Relaxed structures from a DFT study of the L12 Al3Sc(111) / Si-terminated fluorite NiSi2(111) junction

They can include metastable forms and reference structures, such as a clean host or a free molecule. Learned potentials proposed many of the starting structures, and made any amorphous part.

The stack (45 Al, 28 Ni, 15 Sc and 56 Si atoms), relaxed in r2SCAN under constraints:
144
Lattice="10.0433 0 0 -5.0216 8.6977 0 0 0 36" pbc="T T F"
Al 1.674 0 6.5
Sc 6.696 0 6.5
Al -0.837 1.45 6.5
Al 4.185 1.45 6.5
Sc 1.674 2.899 6.5
Al 6.696 2.899 6.5
Al -0.837 4.349 6.5
Al 4.185 4.349 6.5
Sc -3.348 5.798 6.5
Al 1.674 5.798 6.5
Al -0.837 7.248 6.5
Al 4.185 7.248 6.5
Sc 3.348 0 8.857
Al 8.369 0 8.857
Al 0.837 1.45 8.857
Al 5.859 1.45 8.857
Sc -1.674 2.899 8.857
Al 3.348 2.899 8.857
Al 0.837 4.349 8.857
Al 5.859 4.349 8.857
Al -1.674 5.798 8.857
Sc 3.348 5.798 8.857
Al -4.185 7.248 8.857
Al 0.837 7.248 8.857
Al 5.024 0.001 11.193
Al 2.514 1.448 11.195
Al 7.533 1.459 11.238
Al -0.006 2.893 11.237
Sc 5.032 2.927 11.247
Al -2.501 4.343 11.239
Al 2.526 4.359 11.242
Sc 0.02 5.776 11.245
Al 5.009 5.805 11.239
Al 2.514 7.233 11.24
Al -2.509 7.25 11.195
Sc 4.995 8.693 11.246
Al 4.189 1.463 13.487
Al -0.823 7.24 13.484
Al -3.36 8.692 13.487
Sc 6.683 0.018 13.6
Al 9.205 1.448 13.636
Sc 1.669 2.875 13.598
Al 6.697 2.903 13.634
Al -0.833 4.346 13.633
Sc -3.323 5.803 13.596
Al 4.17 4.381 13.693
Al 1.711 5.795 13.69
Al 4.167 7.22 13.691
Sc -1.669 8.694 15.693
Al 3.425 2.854 15.883
Al 0.76 7.199 15.877
Al -4.181 7.338 15.878
Al 5.834 1.363 15.986
Al 0.93 1.471 15.99
Al -1.733 5.863 15.972
Al 8.421 0.004 16.093
Sc 8.366 2.902 16.063
Al 5.833 4.31 16.078
Al 0.812 4.389 16.082
Sc 3.346 5.802 16.321
Si -0.354 1.312 18.125
Si 6.306 2.566 18.121
Si 2.605 3.708 18.14
Si -0.96 4.867 18.121
Si 5.521 6.234 18.14
Si 1.877 7.495 18.14
Si 3.329 0.025 18.259
Ni 5.515 0.474 18.896
Ni 1.846 1.68 18.913
Ni 4.774 4.181 18.867
Ni 1.201 5.385 18.87
Ni -2.382 6.6 18.896
Ni 4.027 7.877 18.867
Ni 8.358 2.915 19.034
Si 4.046 2.103 19.598
Si 3.334 5.814 19.609
Si -0.238 7.057 19.594
Si -3.852 8.289 19.597
Si 7.638 0.841 19.674
Si 0.467 3.336 19.679
Si 6.918 4.576 19.671
Si 5.496 0.436 21.19
Si 1.887 1.682 21.199
Si 4.773 4.16 21.175
Si 1.18 5.395 21.177
Si -2.408 6.632 21.189
Si 4.045 7.889 21.176
Si 8.355 2.916 21.276
Ni 7.638 0.829 22.018
Ni 4.049 2.091 21.964
Ni 0.474 3.341 22.021
Ni 6.905 4.579 22.016
Ni 3.332 5.814 21.965
Ni -0.251 7.057 21.962
Ni -3.845 8.297 21.963
Si 3.331 0.017 22.749
Si -0.247 1.258 22.768
Si 6.196 2.497 22.768
Si 2.623 3.749 22.767
Si -0.975 4.997 22.768
Si 5.476 6.235 22.766
Si 1.896 7.462 22.766
Si 7.631 0.843 24.315
Si 4.044 2.085 24.315
Si 0.457 3.328 24.315
Si 6.914 4.57 24.315
Si 3.327 5.813 24.315
Si -0.26 7.055 24.315
Si -3.847 8.298 24.315
Ni 3.327 0.014 25.098
Ni -0.26 1.257 25.098
Ni 6.196 2.499 25.098
Ni 2.609 3.742 25.098
Ni -0.978 4.985 25.098
Ni 5.479 6.227 25.098
Ni 1.892 7.47 25.098
Si 5.479 0.429 25.881
Si 1.892 1.671 25.881
Si 8.348 2.914 25.881
Si 4.761 4.156 25.881
Si 1.175 5.399 25.881
Si -2.412 6.641 25.881
Si 4.044 7.884 25.881
Si 3.327 0.014 27.431
Si -0.26 1.257 27.431
Si 6.196 2.499 27.431
Si 2.609 3.742 27.431
Si -0.978 4.985 27.431
Si 5.479 6.227 27.431
Si 1.892 7.47 27.431
Ni 5.479 0.429 28.215
Ni 1.892 1.671 28.215
Ni 8.348 2.914 28.215
Ni 4.761 4.156 28.215
Ni 1.175 5.399 28.215
Ni -2.412 6.641 28.215
Ni 4.044 7.884 28.215
Si 7.631 0.843 28.998
Si 4.044 2.085 28.998
Si 0.457 3.328 28.998
Si 6.914 4.57 28.998
Si 3.327 5.813 28.998
Si -0.26 7.055 28.998
Si -3.847 8.298 28.998

The stack (45 Al, 28 Ni, 15 Sc and 56 Si atoms), relaxed in r2SCAN under constraints:
144
Lattice="10.0433 0 0 -5.0216 8.6977 0 0 0 36" pbc="T T F"
Al 1.674 0 6.5
Sc 6.696 0 6.5
Al -0.837 1.45 6.5
Al 4.185 1.45 6.5
Sc 1.674 2.899 6.5
Al 6.696 2.899 6.5
Al -0.837 4.349 6.5
Al 4.185 4.349 6.5
Sc -3.348 5.798 6.5
Al 1.674 5.798 6.5
Al -0.837 7.248 6.5
Al 4.185 7.248 6.5
Sc 3.348 0 8.857
Al 8.369 0 8.857
Al 0.837 1.45 8.857
Al 5.859 1.45 8.857
Sc -1.674 2.899 8.857
Al 3.348 2.899 8.857
Al 0.837 4.349 8.857
Al 5.859 4.349 8.857
Al -1.674 5.798 8.857
Sc 3.348 5.798 8.857
Al -4.185 7.248 8.857
Al 0.837 7.248 8.857
Sc 0.008 0.018 11.243
Al 2.524 1.439 11.244
Al 7.545 1.459 11.234
Al -0.01 2.905 11.232
Sc 5.033 2.885 11.244
Al 2.51 4.347 11.203
Al 7.536 4.335 11.233
Sc -0.017 5.795 11.243
Al 5.028 5.798 11.201
Al 2.51 7.25 11.204
Al -2.507 7.263 11.243
Al -0.013 8.692 11.243
Al 4.19 4.327 13.515
Al 1.651 5.805 13.517
Al 4.204 7.265 13.516
Al 1.699 0.007 13.639
Sc 6.713 0.003 13.603
Al 4.178 1.425 13.642
Al -0.835 1.467 13.634
Sc 1.664 2.91 13.605
Al 6.712 2.888 13.631
Al -0.85 4.343 13.635
Sc 6.693 5.783 13.601
Al -0.854 7.264 13.641
Sc 3.352 5.802 15.74
Al 3.347 2.926 15.848
Al 0.859 7.236 15.85
Al 5.841 7.235 15.842
Al 5.763 4.251 15.957
Al 0.804 4.485 15.977
Al 3.48 8.662 15.967
Al 5.881 1.415 16.07
Al 0.852 1.492 16.079
Sc 8.366 2.895 16.088
Al -1.721 5.789 16.078
Sc -1.678 8.697 16.227
Si 7.63 0.934 18.112
Si 4.061 2.103 18.11
Si 0.366 3.247 18.12
Si 7.016 4.495 18.115
Si -0.227 6.996 18.106
Si -3.886 8.266 18.105
Si 3.318 5.783 18.304
Ni 5.461 0.421 18.813
Ni 1.89 1.617 18.819
Ni -2.382 6.627 18.819
Ni 4.813 4.133 18.905
Ni 1.147 5.33 18.919
Ni 4.02 7.9 18.895
Ni 8.352 2.889 19.021
Si -0.256 1.23 19.649
Si 6.198 2.473 19.649
Si 2.615 3.692 19.595
Si 5.5 6.218 19.589
Si 1.871 7.452 19.592
Si -1.69 8.686 19.585
Si -0.979 4.961 19.658
Si 5.479 0.408 21.142
Si 1.895 1.638 21.145
Si -2.402 6.618 21.145
Si 4.774 4.125 21.191
Si 1.166 5.37 21.2
Si 4.05 7.869 21.185
Si 8.352 2.889 21.263
Ni -1.688 8.687 21.946
Ni -0.236 1.227 21.993
Ni 6.187 2.46 21.993
Ni 2.613 3.706 21.956
Ni -0.981 4.978 21.999
Ni 5.493 6.207 21.954
Ni 1.89 7.452 21.955
Si 3.333 5.787 22.734
Si 7.642 0.812 22.755
Si 4.041 2.051 22.755
Si 0.465 3.309 22.755
Si 6.91 4.543 22.756
Si -0.257 7.041 22.755
Si -3.83 8.269 22.754
Si -0.25 1.234 24.301
Si 6.207 2.476 24.301
Si 2.62 3.719 24.301
Si -0.967 4.961 24.301
Si 5.49 6.204 24.301
Si 1.903 7.446 24.301
Si -1.684 8.689 24.301
Ni 7.642 0.819 25.085
Ni 4.055 2.062 25.085
Ni 0.468 3.305 25.085
Ni 6.924 4.547 25.085
Ni 3.337 5.79 25.085
Ni -0.25 7.032 25.085
Ni -3.836 8.275 25.085
Si 5.489 0.405 25.868
Si 1.903 1.648 25.868
Si 8.359 2.89 25.868
Si 4.772 4.133 25.868
Si 1.185 5.375 25.868
Si -2.402 6.618 25.868
Si 4.055 7.86 25.868
Si 7.642 0.819 27.418
Si 4.055 2.062 27.418
Si 0.468 3.305 27.418
Si 6.924 4.547 27.418
Si 3.337 5.79 27.418
Si -0.25 7.032 27.418
Si -3.836 8.275 27.418
Ni 5.489 0.405 28.201
Ni 1.903 1.648 28.201
Ni 8.359 2.89 28.201
Ni 4.772 4.133 28.201
Ni 1.185 5.375 28.201
Ni -2.402 6.618 28.201
Ni 4.055 7.86 28.201
Si -0.25 1.234 28.985
Si 6.207 2.476 28.985
Si 2.62 3.719 28.985
Si -0.967 4.961 28.985
Si 5.49 6.204 28.985
Si 1.903 7.446 28.985
Si -1.684 8.689 28.985

The stack (45 Al, 28 Ni, 15 Sc and 56 Si atoms), relaxed in r2SCAN under constraints:
144
Lattice="10.0433 0 0 -5.0216 8.6977 0 0 0 36" pbc="T T F"
Al 1.674 0 6.5
Sc 6.696 0 6.5
Al -0.837 1.45 6.5
Al 4.185 1.45 6.5
Sc 1.674 2.899 6.5
Al 6.696 2.899 6.5
Al -0.837 4.349 6.5
Al 4.185 4.349 6.5
Sc -3.348 5.798 6.5
Al 1.674 5.798 6.5
Al -0.837 7.248 6.5
Al 4.185 7.248 6.5
Sc 3.348 0 8.857
Al 8.369 0 8.857
Al 0.837 1.45 8.857
Al 5.859 1.45 8.857
Sc -1.674 2.899 8.857
Al 3.348 2.899 8.857
Al 0.837 4.349 8.857
Al 5.859 4.349 8.857
Al -1.674 5.798 8.857
Sc 3.348 5.798 8.857
Al -4.185 7.248 8.857
Al 0.837 7.248 8.857
Sc 0.008 0.003 11.228
Al 4.993 0.01 11.234
Al 2.517 1.453 11.242
Al 7.544 1.463 11.208
Al 0 2.905 11.229
Al 7.537 4.333 11.227
Al 2.515 4.356 11.236
Sc -0.017 5.804 11.231
Al 5.023 5.787 11.218
Al 2.506 7.249 11.194
Al -2.51 7.256 11.232
Sc 5.02 2.901 11.28
Sc 6.684 0.04 13.532
Al 1.65 5.809 13.529
Al 4.198 7.203 13.495
Al -0.822 1.442 13.585
Sc 1.652 2.899 13.606
Al 6.745 2.907 13.623
Al -0.825 4.334 13.625
Sc -3.287 5.771 13.593
Al -0.836 7.248 13.635
Al -3.297 8.675 13.611
Al 4.148 1.486 13.724
Al 4.188 4.311 13.709
Al 3.304 5.911 15.685
Al 5.796 7.206 15.815
Al 0.937 7.301 15.804
Al 3.439 8.595 15.803
Al 0.877 1.317 15.897
Al 5.84 1.492 15.925
Sc -1.589 2.775 16.036
Al 5.815 4.26 15.999
Al 0.744 4.58 15.975
Al -1.723 5.703 16.161
Sc -1.647 8.605 16.165
Sc 3.143 3.209 16.617
Si 0.64 2.9 17.965
Si 0.123 6.639 18.045
Si 7.939 0.55 18.12
Si 7.289 4.191 18.116
Si 3.712 5.455 18.109
Si -3.554 7.922 18.115
Si 4.5 1.64 18.159
Ni 2.241 1.308 18.758
Ni 1.516 4.934 18.812
Ni -2.027 6.294 18.808
Ni 5.829 0.003 18.937
Ni 5.112 3.772 18.872
Ni 4.385 7.505 18.913
Ni -1.38 2.567 18.961
Si 0.077 0.886 19.582
Si 6.532 2.109 19.641
Si 2.959 3.343 19.616
Si -0.621 4.613 19.615
Si 5.854 5.847 19.569
Si 2.239 7.04 19.567
Si -1.353 8.337 19.601
Si 2.228 1.288 21.098
Si 1.52 4.994 21.12
Si -2.053 6.26 21.135
Si 5.822 0.024 21.2
Si -1.351 2.541 21.213
Si 5.102 3.76 21.162
Si 4.387 7.491 21.178
Ni 0.093 0.868 21.943
Ni 5.843 5.831 21.931
Ni 2.235 7.055 21.948
Ni -1.371 8.334 21.948
Ni 6.53 2.106 21.973
Ni 2.949 3.343 21.955
Ni -0.623 4.618 21.961
Si 7.978 0.439 22.719
Si 4.38 1.692 22.735
Si 0.802 2.94 22.729
Si 7.265 4.181 22.731
Si 3.681 5.414 22.719
Si 0.082 6.678 22.733
Si -3.507 7.905 22.73
Si 0.087 0.864 24.278
Si 6.543 2.106 24.278
Si 2.956 3.349 24.278
Si -0.63 4.591 24.278
Si 5.826 5.834 24.278
Si 2.239 7.076 24.278
Si -1.348 8.319 24.278
Ni 7.978 0.45 25.061
Ni 4.391 1.692 25.061
Ni 0.804 2.935 25.061
Ni 7.261 4.177 25.061
Ni 3.674 5.42 25.061
Ni 0.087 6.662 25.061
Ni -3.5 7.905 25.061
Si 5.826 0.035 25.845
Si 2.239 1.278 25.845
Si -1.348 2.52 25.845
Si 5.109 3.763 25.845
Si 1.522 5.005 25.845
Si -2.065 6.248 25.845
Si 4.391 7.491 25.845
Si 7.978 0.45 27.395
Si 4.391 1.692 27.395
Si 0.804 2.935 27.395
Si 7.261 4.177 27.395
Si 3.674 5.42 27.395
Si 0.087 6.662 27.395
Si -3.5 7.905 27.395
Ni 5.826 0.035 28.178
Ni 2.239 1.278 28.178
Ni -1.348 2.52 28.178
Ni 5.109 3.763 28.178
Ni 1.522 5.005 28.178
Ni -2.065 6.248 28.178
Ni 4.391 7.491 28.178
Si 0.087 0.864 28.961
Si 6.543 2.106 28.961
Si 2.956 3.349 28.961
Si -0.63 4.591 28.961
Si 5.826 5.834 28.961
Si 2.239 7.076 28.961
Si -1.348 8.319 28.961

The stack (45 Al, 28 Ni, 15 Sc and 56 Si atoms), relaxed in r2SCAN under constraints:
144
Lattice="10.0433 0 0 -5.0216 8.6977 0 0 0 36" pbc="T T F"
Al 1.674 0 6.5
Sc 6.696 0 6.5
Al -0.837 1.45 6.5
Al 4.185 1.45 6.5
Sc 1.674 2.899 6.5
Al 6.696 2.899 6.5
Al -0.837 4.349 6.5
Al 4.185 4.349 6.5
Sc -3.348 5.798 6.5
Al 1.674 5.798 6.5
Al -0.837 7.248 6.5
Al 4.185 7.248 6.5
Sc 3.348 0 8.857
Al 8.369 0 8.857
Al 0.837 1.45 8.857
Al 5.859 1.45 8.857
Sc -1.674 2.899 8.857
Al 3.348 2.899 8.857
Al 0.837 4.349 8.857
Al 5.859 4.349 8.857
Al -1.674 5.798 8.857
Sc 3.348 5.798 8.857
Al -4.185 7.248 8.857
Al 0.837 7.248 8.857
Sc 0.015 0.026 11.238
Al 2.526 1.448 11.232
Al 7.538 1.459 11.241
Al -0.02 2.902 11.218
Al 7.53 4.332 11.227
Al 2.521 4.363 11.222
Al 5.013 5.797 11.206
Al -2.504 7.259 11.224
Al 2.513 7.253 11.204
Al -0.003 8.695 11.244
Sc 5.031 2.889 11.263
Sc -0.02 5.793 11.252
Sc 1.633 2.862 13.533
Al 1.693 5.774 13.537
Al 4.189 7.234 13.468
Sc 6.663 0.008 13.613
Al 4.164 4.351 13.623
Sc -3.316 5.818 13.555
Al -0.821 7.234 13.641
Al -3.336 8.684 13.624
Al 9.178 1.442 13.684
Al 4.158 1.5 13.701
Al 6.728 2.91 13.688
Al -0.878 4.299 13.653
Al 3.381 5.95 15.688
Al 0.735 4.499 15.812
Al 3.45 8.605 15.841
Al 5.819 4.382 15.867
Al 5.836 7.162 15.892
Al 0.948 7.268 15.948
Al -1.626 5.739 16.031
Al 0.842 1.295 16.066
Al 5.749 1.616 16.084
Sc -1.645 8.621 16.073
Sc 3.134 3.2 16.217
Sc 8.384 2.805 16.318
Si 0.731 3.126 18.008
Si 7.775 0.587 18.131
Si 7.017 4.382 18.13
Si 3.479 5.49 18.125
Si -0.228 6.88 18.087
Si -3.64 8.126 18.134
Si 4.178 1.729 18.172
Ni -0.828 4.733 18.816
Ni 2.007 7.218 18.849
Ni -0.102 1.088 18.866
Ni 6.372 2.241 18.862
Ni 5.625 6.029 18.908
Ni 2.799 3.456 18.971
Ni -1.566 8.459 19.039
Si 5.632 0.179 19.635
Si -1.539 2.691 19.612
Si 4.941 3.914 19.612
Si 1.322 5.149 19.589
Si 4.185 7.673 19.56
Si 2.028 1.434 19.698
Si -2.272 6.38 19.65
Si -0.822 4.746 21.142
Si -0.106 1.03 21.167
Si 6.362 2.255 21.168
Si 2.757 3.488 21.222
Si 5.63 5.989 21.189
Si 2.039 7.224 21.151
Si -1.552 8.466 21.271
Ni 5.646 0.193 21.985
Ni 2.025 1.426 22.033
Ni -1.54 2.681 21.974
Ni 4.926 3.908 21.978
Ni 1.318 5.162 21.97
Ni -2.261 6.375 22.002
Ni 4.189 7.654 21.951
Si 3.478 5.576 22.738
Si 7.789 0.608 22.754
Si 4.198 1.844 22.758
Si 0.601 3.095 22.763
Si 7.066 4.32 22.766
Si -0.104 6.815 22.757
Si -3.707 8.044 22.761
Si 5.625 0.182 24.309
Si 2.038 1.425 24.309
Si 8.494 2.667 24.309
Si 4.907 3.91 24.309
Si 1.321 5.153 24.309
Si -2.266 6.395 24.309
Si 4.19 7.638 24.309
Ni 7.777 0.597 25.092
Ni 4.19 1.839 25.092
Ni 0.603 3.082 25.092
Ni 7.06 4.324 25.092
Ni 3.473 5.567 25.092
Ni -0.114 6.809 25.092
Ni -3.701 8.052 25.092
Si -0.114 1.011 25.875
Si 6.342 2.253 25.875
Si 2.755 3.496 25.875
Si -0.832 4.738 25.875
Si 5.625 5.981 25.875
Si 2.038 7.223 25.875
Si -1.549 8.466 25.875
Si 7.777 0.597 27.426
Si 4.19 1.839 27.426
Si 0.603 3.082 27.426
Si 7.06 4.324 27.426
Si 3.473 5.567 27.426
Si -0.114 6.809 27.426
Si -3.701 8.052 27.426
Ni -0.114 1.011 28.209
Ni 6.342 2.253 28.209
Ni 2.755 3.496 28.209
Ni -0.832 4.738 28.209
Ni 5.625 5.981 28.209
Ni 2.038 7.223 28.209
Ni -1.549 8.466 28.209
Si 5.625 0.182 28.992
Si 2.038 1.425 28.992
Si 8.494 2.667 28.992
Si 4.907 3.91 28.992
Si 1.321 5.153 28.992
Si -2.266 6.395 28.992
Si 4.19 7.638 28.992

The stack (45 Al, 27 Ni, 15 Sc and 54 Si atoms), relaxed in r2SCAN under constraints:
141
Lattice="10.0433 0 0 -5.0216 8.6977 0 0 0 36" pbc="T T F"
Al 1.674 0 6.5
Sc 6.696 0 6.5
Al -0.837 1.45 6.5
Al 4.185 1.45 6.5
Sc 1.674 2.899 6.5
Al 6.696 2.899 6.5
Al -0.837 4.349 6.5
Al 4.185 4.349 6.5
Sc -3.348 5.798 6.5
Al 1.674 5.798 6.5
Al -0.837 7.248 6.5
Al 4.185 7.248 6.5
Sc 3.348 0 8.857
Al 8.369 0 8.857
Al 0.837 1.45 8.857
Al 5.859 1.45 8.857
Sc -1.674 2.899 8.857
Al 3.348 2.899 8.857
Al 0.837 4.349 8.857
Al 5.859 4.349 8.857
Al -1.674 5.798 8.857
Sc 3.348 5.798 8.857
Al -4.185 7.248 8.857
Al 0.837 7.248 8.857
Al 5.019 0 11.235
Al 2.518 1.441 11.224
Al 7.525 1.455 11.24
Al -0.009 2.897 11.22
Al 7.544 4.323 11.232
Al 2.519 4.357 11.202
Al 5.006 5.801 11.195
Al -2.508 7.249 11.205
Al 2.499 7.252 11.216
Sc 10.034 0.005 11.251
Sc 5.023 2.893 11.272
Sc -0.003 5.799 11.256
Sc 1.695 2.921 13.547
Sc 6.663 5.784 13.514
Al 1.721 0 13.569
Sc 6.669 0.003 13.622
Al 9.174 1.475 13.637
Al -0.847 4.336 13.616
Al 4.198 4.354 13.59
Al 1.669 5.807 13.585
Al -0.866 7.275 13.62
Al 4.17 7.265 13.572
Al 4.192 1.411 13.655
Al 6.698 2.892 13.697
Al 0.927 1.442 15.742
Al -1.785 5.854 15.78
Al -4.197 7.382 15.791
Al 3.546 2.859 15.863
Sc 3.373 5.827 15.906
Al 0.695 7.095 15.889
Al 8.322 0.034 15.989
Al 0.931 4.286 15.973
Al 5.909 4.328 16.048
Sc -1.588 2.927 16.193
Sc 3.381 0.017 16.338
Al 5.936 1.525 16.49
Si -0.044 1.135 17.931
Si 2.681 3.903 17.905
Si -0.883 5.003 17.895
Si 5.479 6.188 17.885
Si 2.071 7.399 17.896
Ni 4.062 2.075 18.299
Ni 7.759 0.841 18.387
Ni 0.52 3.351 18.512
Ni 6.99 4.582 18.479
Ni -0.173 7.071 18.459
Ni 3.42 5.837 18.777
Si 5.527 0.478 19.053
Si 2.017 1.568 19.12
Si -2.398 6.792 19.101
Si 8.359 2.899 19.198
Si 4.874 4.054 19.23
Si 1.219 5.436 19.335
Si 4.221 7.919 19.293
Si -3.719 8.297 20.627
Si 7.697 0.849 20.711
Si 4.145 2.066 20.663
Si 0.534 3.316 20.786
Si 6.989 4.564 20.751
Si -0.204 7.079 20.753
Si 3.422 5.802 20.968
Ni 5.573 0.429 21.527
Ni 1.992 1.665 21.527
Ni -1.617 2.908 21.563
Ni 4.855 4.11 21.605
Ni 1.225 5.393 21.621
Ni -2.341 6.635 21.555
Ni 4.156 7.922 21.6
Si 3.419 0.012 22.323
Si -0.161 1.274 22.348
Si 6.286 2.476 22.341
Si 2.692 3.719 22.346
Si -0.922 4.98 22.34
Si 5.577 6.218 22.346
Si 1.969 7.483 22.333
Si 5.564 0.425 23.893
Si 1.978 1.667 23.893
Si -1.609 2.91 23.893
Si 4.847 4.153 23.893
Si 1.26 5.395 23.893
Si -2.327 6.638 23.893
Si 4.13 7.88 23.893
Ni 3.412 0.011 24.676
Ni -0.175 1.253 24.676
Ni 6.282 2.496 24.676
Ni 2.695 3.738 24.676
Ni -0.892 4.981 24.676
Ni 5.564 6.223 24.676
Ni 1.978 7.466 24.676
Si 7.717 0.839 25.459
Si 4.13 2.082 25.459
Si 0.543 3.324 25.459
Si 6.999 4.567 25.459
Si 3.412 5.809 25.459
Si -0.175 7.052 25.459
Si -3.761 8.294 25.459
Si 3.412 0.011 27.009
Si -0.175 1.253 27.009
Si 6.282 2.496 27.009
Si 2.695 3.738 27.009
Si -0.892 4.981 27.009
Si 5.564 6.223 27.009
Si 1.978 7.466 27.009
Ni 7.717 0.839 27.793
Ni 4.13 2.082 27.793
Ni 0.543 3.324 27.793
Ni 6.999 4.567 27.793
Ni 3.412 5.809 27.793
Ni -0.175 7.052 27.793
Ni -3.761 8.294 27.793
Si 5.564 0.425 28.576
Si 1.978 1.667 28.576
Si -1.609 2.91 28.576
Si 4.847 4.153 28.576
Si 1.26 5.395 28.576
Si -2.327 6.638 28.576
Si 4.13 7.88 28.576

The stack (42 Al, 28 Ni, 14 Sc and 56 Si atoms), relaxed in r2SCAN under constraints:
140
Lattice="10.0433 0 0 -5.0216 8.6977 0 0 0 36" pbc="T T F"
Al 1.674 0 6.5
Sc 6.696 0 6.5
Al -0.837 1.45 6.5
Al 4.185 1.45 6.5
Sc 1.674 2.899 6.5
Al 6.696 2.899 6.5
Al -0.837 4.349 6.5
Al 4.185 4.349 6.5
Sc -3.348 5.798 6.5
Al 1.674 5.798 6.5
Al -0.837 7.248 6.5
Al 4.185 7.248 6.5
Sc 3.348 0 8.857
Al 8.369 0 8.857
Al 0.837 1.45 8.857
Al 5.859 1.45 8.857
Sc -1.674 2.899 8.857
Al 3.348 2.899 8.857
Al 0.837 4.349 8.857
Al 5.859 4.349 8.857
Al -1.674 5.798 8.857
Sc 3.348 5.798 8.857
Al -4.185 7.248 8.857
Al 0.837 7.248 8.857
Al 2.525 1.428 11.199
Al 7.529 1.452 11.223
Al -0.026 2.907 11.176
Al -2.518 4.364 11.209
Al 2.52 4.362 11.177
Sc 0.012 5.813 11.222
Sc 0.009 0.024 11.282
Al 5.025 0.006 11.251
Sc 5.004 2.901 11.257
Al 5.024 5.816 11.253
Al 2.531 7.246 11.274
Al -2.506 7.265 11.274
Sc 1.645 2.89 13.426
Al -0.811 4.388 13.496
Sc 6.728 0.018 13.629
Al 6.652 2.9 13.58
Al 4.098 4.392 13.629
Al 1.677 5.757 13.629
Sc 6.713 5.761 13.626
Al 4.145 1.417 13.691
Al -0.832 1.5 13.651
Al 4.19 7.223 13.71
Al -0.815 7.264 13.7
Al -3.325 8.697 13.755
Sc -1.781 3.212 15.847
Al 0.982 1.836 15.89
Al 5.403 4.056 15.904
Al 1.235 7.026 15.918
Al 8.635 0.113 16.015
Al 5.779 1.248 16.028
Al -2.443 7.136 16.022
Sc 2.468 4.305 16.223
Si 4.002 2.578 17.599
Si 6.863 5.102 17.64
Si 3.253 6.485 17.602
Si 1.028 0.134 17.67
Si 0.23 3.871 17.674
Si -0.429 7.668 17.669
Si 7.534 1.49 17.866
Ni 1.814 2.253 18.411
Ni 4.639 4.744 18.378
Ni 1.063 5.99 18.385
Ni 5.357 0.983 18.524
Ni -2.557 7.208 18.462
Ni 3.933 8.462 18.522
Ni -1.815 3.524 18.629
Si 3.192 0.591 19.221
Si 2.495 4.335 19.185
Si -1.068 5.599 19.236
Si 5.352 6.777 19.207
Si 1.783 8.028 19.232
Si -0.333 1.849 19.254
Si 6.043 3.097 19.262
Si 1.787 2.249 20.743
Si 4.634 4.735 20.723
Si 1.06 5.986 20.731
Si 5.349 1.009 20.811
Si -2.532 7.214 20.772
Si 3.937 8.456 20.81
Si -1.814 3.506 20.864
Ni 2.487 4.327 21.538
Ni 3.193 0.588 21.571
Ni -0.357 1.831 21.588
Ni 6.052 3.086 21.596
Ni -1.074 5.592 21.586
Ni 5.364 6.783 21.563
Ni 1.776 8.045 21.573
Si 7.514 1.424 22.348
Si 1.056 0.165 22.36
Si 3.908 2.666 22.355
Si 0.347 3.914 22.354
Si 6.804 5.151 22.358
Si 3.211 6.387 22.351
Si -0.374 7.647 22.364
Si 3.213 0.6 23.904
Si -0.374 1.842 23.904
Si 6.082 3.085 23.904
Si 2.495 4.327 23.904
Si -1.091 5.57 23.904
Si 5.365 6.812 23.904
Si 1.778 8.055 23.904
Ni 1.061 0.185 24.687
Ni 7.517 1.428 24.687
Ni 3.93 2.67 24.687
Ni 0.343 3.913 24.687
Ni 6.8 5.155 24.687
Ni 3.213 6.398 24.687
Ni -0.374 7.641 24.687
Si 5.365 1.014 25.47
Si 1.778 2.256 25.47
Si -1.809 3.499 25.47
Si 4.648 4.741 25.47
Si 1.061 5.984 25.47
Si -2.526 7.226 25.47
Si 3.93 8.469 25.47
Si 1.061 0.185 27.021
Si 7.517 1.428 27.021
Si 3.93 2.67 27.021
Si 0.343 3.913 27.021
Si 6.8 5.155 27.021
Si 3.213 6.398 27.021
Si -0.374 7.641 27.021
Ni 5.365 1.014 27.804
Ni 1.778 2.256 27.804
Ni -1.809 3.499 27.804
Ni 4.648 4.741 27.804
Ni 1.061 5.984 27.804
Ni -2.526 7.226 27.804
Ni 3.93 8.469 27.804
Si 3.213 0.6 28.587
Si -0.374 1.842 28.587
Si 6.082 3.085 28.587
Si 2.495 4.327 28.587
Si -1.091 5.57 28.587
Si 5.365 6.812 28.587
Si 1.778 8.055 28.587

One of the parted halves (45 Al and 15 Sc atoms), relaxed in r2SCAN with the first 24 atoms held:
60
Lattice="10.0433 0 0 -5.0216 8.6977 0 0 0 36" pbc="T T F"
Al 1.674 0 6.5
Sc 6.696 0 6.5
Al -0.837 1.45 6.5
Al 4.185 1.45 6.5
Sc 1.674 2.899 6.5
Al 6.696 2.899 6.5
Al -0.837 4.349 6.5
Al 4.185 4.349 6.5
Sc -3.348 5.798 6.5
Al 1.674 5.798 6.5
Al -0.837 7.248 6.5
Al 4.185 7.248 6.5
Sc 3.348 0 8.857
Al 8.369 0 8.857
Al 0.837 1.45 8.857
Al 5.859 1.45 8.857
Sc -1.674 2.899 8.857
Al 3.348 2.899 8.857
Al 0.837 4.349 8.857
Al 5.859 4.349 8.857
Al -1.674 5.798 8.857
Sc 3.348 5.798 8.857
Al -4.185 7.248 8.857
Al 0.837 7.248 8.857
Sc 0 0 11.236
Al 5.016 0 11.226
Al 2.513 1.446 11.225
Al 7.535 1.454 11.225
Al -0.005 2.899 11.226
Sc 5.021 2.899 11.236
Al -2.508 4.345 11.225
Al 2.513 4.353 11.225
Sc 0 5.798 11.236
Al 5.016 5.798 11.226
Al 2.513 7.244 11.225
Al -2.508 7.252 11.225
Al 1.647 0 13.62
Sc 6.697 0 13.566
Al -0.824 1.427 13.622
Al 4.198 1.472 13.622
Sc 1.675 2.899 13.566
Al 6.669 2.899 13.62
Al 4.198 4.327 13.622
Al -0.824 4.371 13.622
Sc -3.346 5.798 13.566
Al 1.647 5.798 13.62
Al -0.824 7.226 13.622
Al 4.198 7.27 13.622
Sc 3.344 0 15.909
Sc 8.366 2.899 15.909
Sc 3.344 5.798 15.909
Al 8.4 0 16.065
Al 0.817 1.422 16.063
Al 5.839 1.477 16.063
Al 3.378 2.9 16.065
Al 5.839 4.321 16.062
Al 0.818 4.377 16.062
Al -1.644 5.799 16.065
Al 0.817 7.22 16.062
Al 5.839 7.276 16.062
